Relaxed surfaces of NaTaZr2N4 (R-3m)

Miller indices refer to the conventional cell with roughly a = 3.2 Å, c = 32.4 Å. A slab's termination, or an adsorbate's site, needn't be the most stable one. Unless it was free, the lattice is the bulk crystal's, which may come from another functional.

A (01-18) slab (20 N, 5 Na, 5 Ta and 10 Zr atoms), relaxed in r2SCAN with the first 8 atoms held:
40
Lattice="3.2227 0 0 0 13.1813 0 0 0 24.6569" pbc="T T F"
N 0 0.179 12.107
N 0 10.267 12.246
Na 1.611 2.15 12.328
Ta 1.611 8.741 12.328
Zr 1.611 11.999 12.303
Zr 1.611 5.483 12.354
N 0 7.214 12.411
N 0 4.122 12.55
N 0 3.222 7.416
Na 1.611 5.28 7.45
Zr 1.611 2.015 7.648
N 0 10.404 7.649
N 0 0.08 7.764
N 0 7.345 7.917
Zr 1.611 8.788 7.954
Ta 1.611 11.802 7.996
N 1.611 1.825 9.761
Na 0 3.762 9.936
Zr 0 0.498 10.03
Zr 0 6.992 9.965
Ta 0 10.326 10
N 1.611 11.917 10.001
N 1.611 5.671 10.229
N 1.611 8.731 10.153
N 1.611 11.811 14.428
N 1.611 8.751 14.504
Zr 0 3.803 14.627
Na 0 0.539 14.721
N 1.611 5.565 14.655
Ta 0 7.156 14.656
Zr 0 10.489 14.692
N 1.611 2.476 14.896
Ta 1.611 5.68 16.661
Zr 1.611 8.694 16.703
N 0 10.137 16.74
N 0 4.221 16.893
Zr 1.611 2.286 17.009
N 0 7.078 17.008
N 0 1.079 17.241
Na 1.611 12.202 17.207

A (0001) slab (8 N, 2 Na, 2 Ta and 4 Zr atoms), relaxed in r2SCAN with the first 6 atoms held:
16
Lattice="3.2227 0 0 0 5.5819 0 0 0 25.8791" pbc="T T F"
N 0 0 11.726
N 1.611 2.791 11.726
Ta 1.611 0.93 12.94
Ta 0 3.721 12.94
N 0 1.861 14.153
N 1.611 4.652 14.153
Na 0 5.511 7.676
N 1.611 0.899 9.223
N 0 3.75 9.299
Zr 0 1.88 10.17
Zr 1.611 4.638 10.293
Zr 1.611 2.805 15.586
Zr 0 5.563 15.709
N 0 3.693 16.58
N 1.611 0.962 16.656
Na 0 1.932 18.204

A (0 1 -1 11) slab (48 N, 12 Na, 12 Ta and 24 Zr atoms), relaxed in r2SCAN with the first 34 atoms held:
96
Lattice="6.4455 0 0 1.6114 14.9359 0 0 0 27.1974" pbc="T T F"
Na 1.611 11.111 11.566
Na 4.834 11.111 11.566
N 3.223 13.025 12.089
N 6.445 13.025 12.089
Zr 1.611 14.4 12.105
Zr 4.834 14.4 12.105
N 1.611 1.166 12.429
N 4.834 1.166 12.429
Ta 3.223 2.687 12.582
Ta 6.445 2.687 12.582
N 1.611 4.208 12.736
N 4.834 4.208 12.736
Zr 3.223 5.91 13.059
Zr 6.445 5.91 13.059
N 1.611 7.285 13.076
N 4.834 7.285 13.076
Na 3.223 9.199 13.599
Na 6.445 9.199 13.599
N 1.611 11.113 14.122
N 4.834 11.113 14.122
Zr 3.223 12.488 14.138
Zr 6.445 12.488 14.138
N 1.611 14.19 14.462
N 4.834 14.19 14.462
Ta 1.611 0.775 14.615
Ta 4.834 0.775 14.615
N 3.223 2.296 14.769
N 6.445 2.296 14.769
Zr 1.611 3.998 15.092
Zr 4.834 3.998 15.092
N 3.223 5.373 15.109
N 6.445 5.373 15.109
Na 1.611 7.287 15.632
Na 4.834 7.287 15.632
Na 6.447 0.431 7.346
N 4.864 2.048 8.027
N 1.552 2.052 8.031
Zr 3.199 3.35 8.25
Zr 6.429 3.458 8.306
N 1.575 5.062 8.259
N 4.812 5.067 8.298
Ta 3.177 6.363 8.791
Ta 6.425 6.467 8.781
N 1.561 7.868 8.763
N 4.872 7.875 8.765
N 1.614 11.018 8.923
N 4.831 11.012 8.947
Zr 3.225 9.792 8.963
Zr 6.446 9.78 8.989
Na 3.25 12.929 9.459
Na 6.416 12.92 9.457
Zr 1.621 1.322 10.012
Zr 4.802 1.295 9.98
N 4.826 14.88 10.045
N 8.051 14.897 9.993
N 3.22 2.937 10.38
N 6.437 3.1 10.427
Ta 1.764 4.626 10.545
Ta 4.673 4.589 10.594
N 6.436 6.134 10.727
N 3.241 6.276 10.823
N 3.22 9.293 11.022
N 6.449 9.268 11.037
Zr 1.634 7.913 11.084
Zr 4.81 7.917 11.081
Zr 1.588 10.485 16.114
Zr 4.859 10.481 16.116
N 3.219 9.13 16.16
N 6.448 9.105 16.176
N 6.428 12.122 16.375
N 3.232 12.264 16.47
Ta 4.995 13.809 16.604
Ta 7.904 13.772 16.652
N 1.62 0.362 16.771
N 4.837 0.526 16.818
Zr 6.435 2.14 17.185
Zr 3.255 2.167 17.217
N 1.617 3.502 17.205
N 4.843 3.518 17.153
Na 3.252 5.478 17.74
Na 6.419 5.469 17.739
Zr 3.222 8.618 18.208
Zr 6.443 8.606 18.234
N 1.608 7.38 18.275
N 4.837 7.386 18.251
N 1.662 10.53 18.435
N 4.796 10.524 18.433
Ta 3.243 11.931 18.417
Ta 6.492 12.035 18.406
Zr 1.628 0.004 18.892
Zr 4.858 0.112 18.947
N 1.647 13.336 18.938
N 4.856 13.331 18.899
N 3.193 1.415 19.17
N 6.504 1.41 19.166
Na 1.61 3.031 19.852

A (0 1 -1 11) slab (24 N, 6 Na, 6 Ta and 12 Zr atoms), relaxed in r2SCAN with the first 19 atoms held:
48
Lattice="3.2227 0 0 1.6114 14.9359 0 0 0 26.6746" pbc="T T F"
Na 1.611 3.462 11.043
N 3.223 5.376 11.566
Zr 1.611 6.751 11.582
N 3.223 8.453 11.906
Ta 1.611 9.974 12.059
N 3.223 11.495 12.213
Zr 1.611 13.197 12.536
N 3.223 14.572 12.553
Na 3.223 1.55 13.076
N 1.611 3.464 13.599
Zr 3.223 4.839 13.615
N 1.611 6.541 13.939
Ta 3.223 8.062 14.092
N 1.611 9.583 14.246
Zr 3.223 11.285 14.569
N 1.611 12.66 14.586
Na 3.223 14.574 15.109
N 3.223 1.551 15.632
Zr 1.611 2.927 15.648
N 3.223 9.382 7.536
Zr 1.611 10.673 7.725
N 3.223 12.366 7.732
N 1.611 0.21 8.252
Ta 1.611 13.689 8.261
N 1.611 3.357 8.414
Zr 3.223 2.139 8.451
Na 3.223 5.315 8.758
Zr 3.223 8.56 9.409
N 1.611 7.239 9.526
N 1.611 10.311 9.886
Ta 3.223 11.91 10.029
N 1.611 13.472 10.26
N 3.223 1.621 10.51
Zr 1.611 0.265 10.556
N 3.223 4.608 15.924
Ta 1.611 6.149 16.158
N 3.223 7.718 16.269
Zr 1.611 9.411 16.631
N 3.223 10.787 16.681
Na 1.611 12.804 17.163
Zr 3.223 0.996 17.675
N 3.223 14.696 17.69
N 1.611 2.908 17.938
Ta 3.223 4.38 17.943
Zr 3.223 7.335 18.407
N 1.611 5.711 18.467
N 1.611 8.767 18.671
Na 3.223 10.393 19.253

A (01-15) slab (32 N, 8 Na, 8 Ta and 16 Zr atoms), relaxed in r2SCAN with the first 22 atoms held:
64
Lattice="6.4455 0 0 1.6114 11.8319 0 0 0 25.2649" pbc="T T F"
N 1.611 5.751 10.971
N 4.834 5.751 10.971
Ta 3.223 4.27 11.349
Ta 6.445 4.27 11.349
N 1.611 2.789 11.728
N 4.834 2.789 11.728
Zr 3.223 1.08 12.009
Zr 6.445 1.08 12.009
N 3.223 11.614 12.466
N 6.445 11.614 12.466
Na 1.611 9.637 12.632
Na 4.834 9.637 12.632
N 3.223 7.661 12.799
N 6.445 7.661 12.799
Zr 1.611 6.363 13.256
Zr 4.834 6.363 13.256
N 3.223 4.654 13.537
N 6.445 4.654 13.537
Ta 1.611 3.173 13.916
Ta 4.834 3.173 13.916
N 3.223 1.692 14.294
N 6.445 1.692 14.294
Na 1.611 11.013 6.601
N 3.182 9.513 7.44
N 6.488 9.511 7.439
Zr 1.613 8.397 8.041
Zr 4.835 8.516 7.993
N 3.229 6.648 8.547
N 6.436 6.649 8.547
N 6.445 3.848 9.025
N 3.222 3.851 9.033
Ta 1.607 5.267 9.038
Ta 4.836 5.295 9.028
Zr 1.613 2.33 9.613
Zr 4.832 2.339 9.612
Na 3.234 10.83 9.759
Na 6.434 10.834 9.756
N 6.445 0.948 9.877
N 3.223 0.964 9.906
N 1.612 8.767 10.145
N 4.834 8.793 10.123
Zr 3.23 7.558 10.682
Zr 6.439 7.561 10.684
Zr 3.216 11.717 14.583
Zr 6.452 11.714 14.581
N 1.611 10.482 15.142
N 4.834 10.507 15.12
N 1.611 6.479 15.359
N 4.835 6.495 15.387
Na 3.211 8.444 15.506
Na 6.457 8.441 15.509
Zr 3.221 5.113 15.652
Zr 6.448 5.103 15.653
Ta 6.444 2.148 16.237
Ta 3.228 2.176 16.227
N 1.612 3.592 16.232
N 4.835 3.595 16.24
N 1.605 0.795 16.718
N 4.844 0.794 16.718
Zr 4.833 10.877 17.224
Zr 1.611 10.758 17.271
N 3.264 9.762 17.825
N 6.403 9.763 17.826
Na 4.834 8.262 18.664

A (0 1 -1 14) slab (24 N, 6 Na, 6 Ta and 12 Zr atoms), relaxed in r2SCAN with the first 20 atoms held:
48
Lattice="3.2227 0 0 0 16.9704 0 0 0 26.7761" pbc="T T F"
N 0 5.693 11.413
N 1.611 14.523 11.827
Zr 1.611 7.343 11.938
Zr 0 15.887 12.008
N 0 8.707 12.119
N 1.611 0.567 12.533
Ta 0 2.059 12.868
Na 1.611 10.544 12.868
N 1.611 3.551 13.202
N 0 12.381 13.616
Zr 0 5.201 13.727
Zr 1.611 13.745 13.797
N 1.611 6.565 13.909
N 0 15.396 14.322
Na 0 8.402 14.657
Ta 1.611 16.887 14.657
N 0 1.409 14.991
N 1.611 10.239 15.405
Zr 1.611 3.059 15.516
Zr 0 11.603 15.586
Na 0 0.339 7.392
N 1.611 1.905 8.232
Zr 0 3.29 8.663
N 1.611 4.921 8.799
Na 1.611 14.927 9.308
Ta 0 6.178 9.46
N 1.611 7.633 9.66
N 0 16.634 9.993
Zr 1.611 1.056 10.181
Zr 0 9.506 10.157
N 1.611 10.732 10.307
N 0 2.645 10.751
Ta 1.611 4.173 11.037
Na 0 12.535 11.08
N 0 4.414 15.627
N 1.611 13.246 16.052
Ta 0 14.76 16.435
Na 1.611 6.227 16.69
N 1.611 16.306 16.779
N 0 8.202 17.231
N 1.611 2.304 17.429
Zr 1.611 9.413 17.357
Zr 0 1.073 17.497
N 0 11.33 17.859
Ta 1.611 12.767 18.014
N 0 14.031 18.659
Zr 1.611 15.719 18.901
N 0 16.942 19.246
